Relaxed structures from a DFT study of Hf on Si's site next to Mg on Si's site in Si3N4 (P63/m)

They can include metastable forms, forms that only their symmetry keeps from distorting, and reference structures, such as a clean host or a free molecule. Many lattices were held, and may come from another functional. Learned potentials proposed many of the starting structures, and made any amorphous part.

A supercell with the defect (1 Hf, 1 Mg, 48 N and 34 Si atoms, charge -2), relaxed in r2SCAN:
84
Lattice="3.8027 -6.5865 -5.8122 3.8027 6.5865 -5.8122 7.6055 0 5.8122" pbc="T T T"
N 6.215 -1.983 -9.413
N 6.619 2.153 -9.435
N 10.047 -0.042 -9.158
N 8.628 -2.144 -7.988
Si 5.387 -1.526 -7.985
Si 7.383 2.706 -7.958
Si 10.053 -1.141 -7.899
Si 5.159 1.146 -6.551
Si 7.821 -2.614 -6.537
N 6.229 -1.935 -6.539
N 10.031 -0.214 -6.46
Si 9.843 1.512 -6.514
N 6.592 2.086 -6.546
N 5.2 -4.641 -5.084
Si 3.607 -3.932 -5.084
N 3.801 -2.211 -5.107
N 11.408 -2.211 -5.052
N 8.629 -2.14 -5.083
Si 5.377 -1.498 -5.104
Si 13.007 -1.542 -5.061
N 5.154 0.212 -5.095
N 12.858 0.181 -5.078
N 8.999 1.849 -5.061
Si 7.416 2.557 -5.081
N 7.643 4.163 -5.111
N 4.711 4.394 -5.073
Hf 6.386 5.574 -5.092
Si 10.045 -1.154 -5.039
N 6.24 -1.909 -3.692
N 10.369 -4.426 -3.645
N 7.589 -4.303 -3.584
Si 7.817 -2.618 -3.631
N 10.042 -0.212 -3.6
Si 5.156 1.141 -3.624
Si 12.821 1.131 -3.634
Si 9.85 1.512 -3.619
N 6.588 2.091 -3.62
N 3.782 2.187 -3.626
N 11.45 2.153 -3.635
Si 3.997 3.908 -3.622
Si 6.016 -4.972 -3.548
N 10.153 4.525 -3.419
Si 2.438 -1.136 -2.274
Si 11.165 -3.898 -2.202
N 3.814 -2.171 -2.231
N 8.719 -2.223 -2.214
N 11.413 -2.194 -2.156
Si 5.427 -1.51 -2.202
Si 10.051 -1.158 -2.178
N 5.167 0.215 -2.176
N 12.803 0.187 -2.185
N 8.97 1.94 -2.185
Si 7.388 2.657 -2.191
N 7.604 4.376 -2.154
Si 9.224 5.044 -2.165
N 5.168 -4.542 -2.111
N 6.37 -2.015 -0.954
N 2.408 -0.033 -1.02
Si 7.848 -2.713 -0.78
Si 2.211 1.622 -0.807
N 11.388 2.184 -0.754
N 3.787 2.29 -0.77
Si 9.01 -5.468 -0.728
N 7.642 -4.434 -0.717
N 10.411 -4.436 -0.729
N 9.99 -0.213 -0.74
Si 5.122 1.179 -0.719
Si 9.803 1.511 -0.739
N 6.571 2.165 -0.734
Si 11.603 3.908 -0.723
N 10.016 4.604 -0.686
N 8.634 -2.231 0.715
Mg 5.567 -1.563 0.721
Si 10.004 -1.186 0.684
N 4.974 0.319 0.725
N 8.963 1.97 0.701
Si 7.372 2.661 0.717
N 9.954 -0.207 2.087
Si 7.853 -2.713 2.223
Si 5.12 1.172 2.172
Si 9.796 1.519 2.151
N 5.218 0.198 3.63
N 8.961 2.064 3.568
N 8.719 -2.245 3.666

A supercell with the defect (1 Hf, 1 Mg, 48 N and 34 Si atoms, charge -2), relaxed in HSE06:
84
Lattice="3.8027 -6.5865 -5.8122 3.8027 6.5865 -5.8122 7.6055 0 5.8122" pbc="T T T"
N 6.215 -1.983 -9.414
N 6.618 2.154 -9.436
N 10.051 -0.042 -9.161
N 8.63 -2.144 -7.988
Si 5.388 -1.528 -7.986
Si 7.381 2.707 -7.959
Si 10.055 -1.139 -7.899
Si 5.158 1.145 -6.551
Si 7.823 -2.613 -6.538
N 6.229 -1.937 -6.54
N 10.029 -0.213 -6.461
Si 9.843 1.514 -6.515
N 6.589 2.088 -6.547
N 5.2 -4.64 -5.084
Si 3.606 -3.931 -5.085
N 3.801 -2.211 -5.109
N 11.408 -2.211 -5.05
N 8.631 -2.141 -5.083
Si 5.377 -1.5 -5.105
Si 13.007 -1.544 -5.062
N 5.156 0.211 -5.094
N 12.857 0.18 -5.077
N 8.999 1.852 -5.062
Si 7.413 2.558 -5.082
N 7.636 4.165 -5.111
N 4.71 4.396 -5.073
Hf 6.383 5.573 -5.092
Si 10.045 -1.152 -5.039
N 6.24 -1.913 -3.694
N 10.367 -4.425 -3.645
N 7.589 -4.303 -3.581
Si 7.818 -2.618 -3.63
N 10.04 -0.209 -3.602
Si 5.156 1.14 -3.622
Si 12.821 1.13 -3.633
Si 9.85 1.516 -3.618
N 6.586 2.093 -3.62
N 3.781 2.186 -3.625
N 11.452 2.152 -3.634
Si 3.998 3.907 -3.622
Si 6.016 -4.971 -3.547
N 10.154 4.518 -3.417
Si 2.441 -1.134 -2.276
Si 11.163 -3.897 -2.202
N 3.814 -2.171 -2.235
N 8.721 -2.222 -2.214
N 11.413 -2.194 -2.156
Si 5.428 -1.513 -2.204
Si 10.052 -1.156 -2.179
N 5.17 0.213 -2.175
N 12.804 0.186 -2.184
N 8.969 1.941 -2.184
Si 7.386 2.659 -2.19
N 7.604 4.376 -2.152
Si 9.224 5.042 -2.164
N 5.166 -4.545 -2.112
N 6.37 -2.021 -0.957
N 2.411 -0.032 -1.018
Si 7.851 -2.715 -0.78
Si 2.211 1.624 -0.807
N 11.388 2.184 -0.754
N 3.787 2.291 -0.771
Si 9.009 -5.47 -0.728
N 7.643 -4.435 -0.716
N 10.41 -4.435 -0.729
N 9.992 -0.211 -0.741
Si 5.12 1.179 -0.718
Si 9.802 1.513 -0.738
N 6.569 2.166 -0.734
Si 11.603 3.908 -0.724
N 10.016 4.604 -0.686
N 8.634 -2.228 0.716
Mg 5.565 -1.568 0.721
Si 10.006 -1.184 0.683
N 4.975 0.32 0.725
N 8.961 1.97 0.703
Si 7.369 2.662 0.717
N 9.958 -0.205 2.087
Si 7.856 -2.714 2.225
Si 5.118 1.172 2.173
Si 9.796 1.521 2.152
N 5.219 0.196 3.631
N 8.959 2.064 3.569
N 8.72 -2.242 3.667

A supercell with the defect (1 Hf, 1 Mg, 48 N and 34 Si atoms, charge -2), relaxed in PBEsol:
84
Lattice="3.8027 -6.5865 -5.8122 3.8027 6.5865 -5.8122 7.6055 0 5.8122" pbc="T T T"
N 6.23 -1.994 -9.413
N 6.606 2.149 -9.434
N 10.052 -0.026 -9.154
N 8.645 -2.142 -7.987
Si 5.395 -1.545 -7.985
Si 7.362 2.713 -7.956
Si 10.066 -1.131 -7.897
Si 5.146 1.133 -6.553
Si 7.839 -2.614 -6.536
N 6.24 -1.946 -6.538
N 10.039 -0.201 -6.458
Si 9.836 1.527 -6.517
N 6.578 2.08 -6.545
N 5.189 -4.63 -5.084
Si 3.588 -3.931 -5.084
N 3.8 -2.212 -5.109
N 8.645 -2.138 -5.082
Si 13.015 -1.561 -5.059
Si 5.382 -1.512 -5.105
N 5.144 0.199 -5.096
N 12.855 0.164 -5.077
N 8.988 1.853 -5.061
Si 7.401 2.557 -5.083
N 7.642 4.167 -5.122
N 4.742 4.416 -5.073
Hf 6.417 5.607 -5.092
N 11.408 -2.214 -5.048
Si 10.056 -1.14 -5.035
N 6.251 -1.916 -3.693
N 7.586 -4.302 -3.581
Si 7.833 -2.618 -3.629
N 10.048 -0.196 -3.598
Si 5.144 1.13 -3.626
Si 12.814 1.114 -3.634
Si 9.846 1.531 -3.617
N 6.574 2.089 -3.621
N 3.783 2.192 -3.628
N 11.454 2.151 -3.638
Si 4.023 3.912 -3.625
Si 6.004 -4.953 -3.548
N 10.162 4.506 -3.42
Si 2.449 -1.123 -2.277
Si 11.14 -3.897 -2.204
N 3.816 -2.168 -2.239
N 8.742 -2.229 -2.214
N 11.413 -2.196 -2.154
Si 5.433 -1.523 -2.204
Si 10.063 -1.142 -2.176
N 5.157 0.202 -2.177
N 12.796 0.171 -2.184
N 8.958 1.949 -2.184
Si 7.37 2.656 -2.189
N 7.606 4.372 -2.151
Si 9.229 5.025 -2.162
N 5.155 -4.527 -2.109
N 6.384 -2.019 -0.954
N 2.405 -0.017 -1.022
Si 7.869 -2.719 -0.78
Si 2.199 1.643 -0.807
N 11.39 2.19 -0.754
N 3.786 2.29 -0.772
Si 8.999 -5.486 -0.727
N 7.642 -4.436 -0.716
N 10.396 -4.443 -0.729
N 9.995 -0.196 -0.739
Si 5.104 1.163 -0.72
Si 9.798 1.531 -0.738
N 6.554 2.153 -0.732
Si 11.628 3.913 -0.72
N 10.029 4.592 -0.685
N 8.651 -2.232 0.715
Mg 5.577 -1.581 0.722
Si 10.014 -1.172 0.683
N 4.935 0.292 0.724
N 8.953 1.984 0.702
Si 7.353 2.66 0.718
N 9.955 -0.191 2.085
Si 7.875 -2.719 2.223
Si 5.099 1.154 2.174
Si 9.791 1.538 2.152
N 6.548 2.145 2.164
N 5.211 0.179 3.63
N 8.948 2.082 3.566
N 8.741 -2.248 3.665

A supercell with the defect (1 Hf, 1 Mg, 48 N and 34 Si atoms, charge -2), relaxed in RPBE:
84
Lattice="3.8027 -6.5865 -5.8122 3.8027 6.5865 -5.8122 7.6055 0 5.8122" pbc="T T T"
N 6.23 -1.987 -9.413
N 6.611 2.145 -9.433
N 10.037 -0.028 -9.152
N 8.641 -2.141 -7.987
Si 5.395 -1.541 -7.985
Si 7.364 2.713 -7.954
Si 10.061 -1.133 -7.896
Si 5.147 1.134 -6.552
Si 7.836 -2.613 -6.537
N 6.241 -1.939 -6.537
N 10.036 -0.204 -6.458
Si 9.836 1.523 -6.516
N 6.582 2.074 -6.545
N 5.188 -4.633 -5.083
Si 3.591 -3.933 -5.084
N 3.799 -2.212 -5.107
N 8.642 -2.137 -5.083
Si 13.015 -1.557 -5.059
Si 5.381 -1.509 -5.105
N 5.143 0.201 -5.095
N 12.858 0.167 -5.078
N 8.988 1.843 -5.061
Si 7.404 2.552 -5.083
N 7.657 4.159 -5.123
N 4.738 4.413 -5.073
Hf 6.423 5.6 -5.092
N 11.409 -2.215 -5.049
Si 10.054 -1.143 -5.035
N 6.252 -1.907 -3.693
N 7.585 -4.303 -3.583
Si 7.83 -2.617 -3.63
N 10.044 -0.2 -3.597
Si 5.144 1.131 -3.626
Si 12.816 1.117 -3.634
Si 9.845 1.526 -3.617
N 6.578 2.084 -3.621
N 3.781 2.192 -3.629
N 11.452 2.151 -3.638
Si 4.019 3.912 -3.626
Si 6.002 -4.955 -3.547
N 10.168 4.521 -3.418
Si 2.444 -1.123 -2.278
Si 11.143 -3.898 -2.205
N 3.816 -2.165 -2.235
N 8.742 -2.233 -2.216
N 11.413 -2.196 -2.153
Si 5.434 -1.517 -2.204
Si 10.061 -1.146 -2.176
N 5.156 0.206 -2.177
N 12.798 0.174 -2.185
N 8.958 1.945 -2.185
Si 7.372 2.654 -2.191
N 7.605 4.373 -2.156
Si 9.23 5.03 -2.162
N 5.157 -4.525 -2.107
N 6.393 -1.999 -0.955
N 2.387 -0.019 -1.024
Si 7.867 -2.716 -0.781
Si 2.198 1.641 -0.807
N 11.388 2.188 -0.754
N 3.785 2.29 -0.77
Si 9.001 -5.483 -0.728
N 7.641 -4.434 -0.715
N 10.401 -4.447 -0.729
N 9.987 -0.2 -0.74
Si 5.107 1.166 -0.719
Si 9.797 1.527 -0.739
N 6.558 2.15 -0.733
Si 11.625 3.913 -0.72
N 10.029 4.598 -0.685
N 8.646 -2.231 0.716
Mg 5.588 -1.577 0.722
Si 10.01 -1.174 0.683
N 4.943 0.292 0.724
N 8.953 1.979 0.7
Si 7.356 2.658 0.717
N 9.946 -0.193 2.085
Si 7.873 -2.718 2.224
Si 5.103 1.156 2.173
Si 9.789 1.535 2.151
N 6.554 2.14 2.163
N 5.213 0.183 3.629
N 8.95 2.081 3.565
N 8.741 -2.252 3.667
